Relaxed structures: monolayer Sb2Te3 on Tl(10-10)

The learned potential PET-MAD placed the sheet on the contact. DFT then relaxed the sheet and the contact's outer planes.

The sheet on a slab of the contact (Sb22Te33Tl54), relaxed in r2SCAN+rVV10:
109
Lattice="-2.1317 11.0764 0 -14.9216 -3.6921 0 0 0 30.927" pbc="T T F"
Tl -9.237 -1.641 6.872
Tl -12.79 -1.231 6.872
Tl -1.421 2.872 6.872
Tl -4.974 3.282 6.872
Tl -8.527 3.692 6.872
Tl -12.079 4.102 6.872
Tl -15.632 4.513 6.872
Tl -4.263 8.615 6.872
Tl -7.816 9.025 6.872
Tl 0 0 7.739
Tl -3.553 0.41 7.739
Tl -7.105 0.821 7.739
Tl -10.658 1.231 7.739
Tl -14.211 1.641 7.739
Tl -2.842 5.743 7.739
Tl -6.395 6.154 7.739
Tl -9.948 6.564 7.739
Tl -13.5 6.974 7.739
Tl -7.461 -1.846 9.832
Tl -11.014 -1.436 9.832
Tl -14.566 -1.026 9.832
Tl -3.197 3.077 9.832
Tl -6.75 3.487 9.832
Tl -10.303 3.897 9.832
Tl -13.856 4.308 9.832
Tl -2.487 8.41 9.832
Tl -6.04 8.82 9.832
Tl -1.776 0.205 10.721
Tl -5.329 0.615 10.721
Tl -8.882 1.026 10.721
Tl -12.435 1.436 10.721
Tl -1.066 5.538 10.721
Tl -4.619 5.948 10.721
Tl -8.171 6.359 10.721
Tl -11.724 6.769 10.721
Tl -15.277 7.179 10.721
Tl -4.871 3.404 12.849
Tl -8.501 3.759 12.833
Tl -12.118 4.04 12.816
Tl -15.747 4.422 12.829
Tl -9.23 -1.65 12.88
Tl -12.685 -1.215 12.88
Tl -1.282 2.943 12.873
Tl -4.407 8.574 12.871
Tl -7.922 9.009 12.893
Tl -3.51 0.498 13.486
Tl -2.17 11.026 13.462
Tl -13.631 6.84 13.607
Tl -6.986 0.954 13.653
Tl -10.542 1.287 13.81
Tl -14.158 1.662 13.808
Tl -2.831 5.768 13.814
Tl -10.106 6.483 13.843
Tl -6.445 6.16 13.88
Te -12.577 0.144 16.524
Te -6.199 3.823 16.474
Te -1.927 3.824 16.501
Te -14.721 3.87 16.488
Te -10.456 3.857 16.464
Te -8.302 7.568 16.529
Te -4.066 7.553 16.506
Te -14.697 -3.52 16.625
Te -8.333 0.136 16.566
Te -4.07 0.138 16.617
Te -12.543 7.577 16.574
Sb -14.72 1.399 18.242
Sb -12.572 5.085 18.228
Sb -8.319 5.078 18.206
Sb -4.063 5.07 18.213
Sb -12.553 -2.285 18.332
Sb -10.471 1.411 18.272
Sb -6.223 1.4 18.297
Sb -1.936 1.403 18.318
Sb -10.417 8.773 18.331
Sb -6.163 8.751 18.311
Sb -1.91 8.757 18.272
Te -12.595 2.618 20.225
Te -8.334 2.622 20.242
Te -14.707 6.31 20.244
Te -10.444 6.301 20.242
Te -6.186 6.29 20.24
Te -1.929 6.296 20.225
Te -14.713 -1.059 20.254
Te -10.438 -1.051 20.262
Te -6.175 -1.064 20.277
Te -4.069 2.622 20.256
Te -4.047 10.003 20.268
Sb -14.704 -3.531 22.246
Sb -14.728 3.848 22.242
Sb -12.576 7.549 22.245
Sb -8.318 7.544 22.243
Sb -4.064 7.538 22.238
Sb -12.578 0.164 22.255
Sb -8.305 0.167 22.258
Sb -4.042 0.16 22.253
Sb -6.195 3.848 22.262
Sb -1.929 3.846 22.253
Sb -10.461 3.852 22.257
Te -12.574 -2.295 23.944
Te -14.724 1.394 23.94
Te -10.457 1.394 23.948
Te -1.914 1.397 23.946
Te -12.587 5.08 23.934
Te -8.331 5.074 23.943
Te -4.066 5.074 23.943
Te -10.443 8.77 23.945
Te -6.173 8.761 23.945
Te -1.915 8.768 23.937
Te -6.183 1.392 23.953

The sheet on a slab of the contact (Sb22Te33Tl72), relaxed in r2SCAN+rVV10:
127
Lattice="-2.1317 11.0764 0 -14.9216 -3.6921 0 0 0 34.0103" pbc="T T F"
Tl -7.461 -1.846 7.021
Tl -11.014 -1.436 7.021
Tl -14.566 -1.026 7.021
Tl -3.197 3.077 7.021
Tl -6.75 3.487 7.021
Tl -10.303 3.897 7.021
Tl -13.856 4.308 7.021
Tl -2.487 8.41 7.021
Tl -6.04 8.82 7.021
Tl -1.776 0.205 7.883
Tl -5.329 0.615 7.883
Tl -8.882 1.026 7.883
Tl -12.435 1.436 7.883
Tl -1.066 5.538 7.883
Tl -4.619 5.948 7.883
Tl -8.171 6.359 7.883
Tl -11.724 6.769 7.883
Tl -15.277 7.179 7.883
Tl -9.237 -1.641 9.984
Tl -12.79 -1.231 9.984
Tl -1.421 2.872 9.984
Tl -4.974 3.282 9.984
Tl -8.527 3.692 9.984
Tl -12.079 4.102 9.984
Tl -15.632 4.513 9.984
Tl -4.263 8.615 9.984
Tl -7.816 9.025 9.984
Tl 0 0 10.843
Tl -3.553 0.41 10.843
Tl -7.105 0.821 10.843
Tl -10.658 1.231 10.843
Tl -14.211 1.641 10.843
Tl -2.842 5.743 10.843
Tl -6.395 6.154 10.843
Tl -9.948 6.564 10.843
Tl -13.5 6.974 10.843
Tl -7.461 -1.846 12.951
Tl -11.014 -1.436 12.951
Tl -14.566 -1.026 12.951
Tl -3.197 3.077 12.951
Tl -6.75 3.487 12.951
Tl -10.303 3.897 12.951
Tl -13.856 4.308 12.951
Tl -2.487 8.41 12.951
Tl -6.04 8.82 12.951
Tl -1.776 0.205 13.792
Tl -5.329 0.615 13.792
Tl -8.882 1.026 13.792
Tl -12.435 1.436 13.792
Tl -1.066 5.538 13.792
Tl -4.619 5.948 13.792
Tl -8.171 6.359 13.792
Tl -11.724 6.769 13.792
Tl -15.277 7.179 13.792
Tl -9.174 -1.552 15.967
Tl -12.782 -1.187 15.966
Tl -1.454 2.817 15.962
Tl -5.042 3.212 15.973
Tl -8.601 3.665 15.997
Tl -12.128 4.095 16.013
Tl -15.615 4.502 15.999
Tl -4.194 8.612 15.981
Tl -7.733 9.07 15.969
Tl -6.426 6.127 16.551
Tl -9.905 6.635 16.572
Tl -2.946 5.652 16.662
Tl -13.401 7.067 16.703
Tl -3.51 0.381 16.835
Tl -7.09 0.823 16.837
Tl -14.327 1.589 16.849
Tl -16.967 7.393 16.84
Tl -10.694 1.242 16.871
Te -10.417 -1.172 19.513
Te -6.147 -1.18 19.545
Te -14.676 -1.136 19.505
Te -4.025 2.576 19.535
Te -12.521 2.586 19.59
Te -8.291 2.576 19.562
Te -14.69 6.208 19.625
Te -1.835 6.279 19.643
Te -4.013 9.904 19.574
Te -10.422 6.214 19.69
Te -6.122 6.251 19.702
Sb -14.687 -3.59 21.317
Sb -12.541 0.081 21.255
Sb -8.289 0.072 21.255
Sb -4.023 0.09 21.281
Sb -6.136 3.757 21.336
Sb -1.871 3.777 21.285
Sb -14.641 3.779 21.396
Sb -10.393 3.756 21.379
Sb -12.565 7.481 21.352
Sb -8.281 7.481 21.387
Sb -3.984 7.485 21.401
Te -12.559 -2.365 23.285
Te -14.662 1.298 23.282
Te -10.408 1.287 23.282
Te -6.155 1.294 23.272
Te -1.898 1.315 23.272
Te -12.522 5.027 23.331
Te -8.263 5.01 23.321
Te -3.999 5.002 23.294
Te -10.42 8.716 23.298
Te -6.138 8.727 23.3
Te -1.862 8.733 23.314
Sb -14.688 -1.15 25.295
Sb -10.425 -1.148 25.308
Sb -6.156 -1.146 25.308
Sb -12.536 2.547 25.289
Sb -8.281 2.538 25.28
Sb -4.026 2.537 25.28
Sb -10.399 6.248 25.304
Sb -6.136 6.244 25.297
Sb -1.874 6.244 25.292
Sb -14.661 6.254 25.311
Sb -4.012 9.943 25.309
Te -14.675 -3.595 27
Te -12.556 0.08 26.984
Te -8.288 0.079 26.99
Te -4.02 0.089 26.991
Te -14.658 3.782 26.984
Te -10.398 3.776 26.98
Te -6.142 3.78 26.972
Te -1.892 3.78 26.972
Te -12.532 7.481 27.003
Te -8.258 7.483 26.995
Te -3.995 7.482 26.987
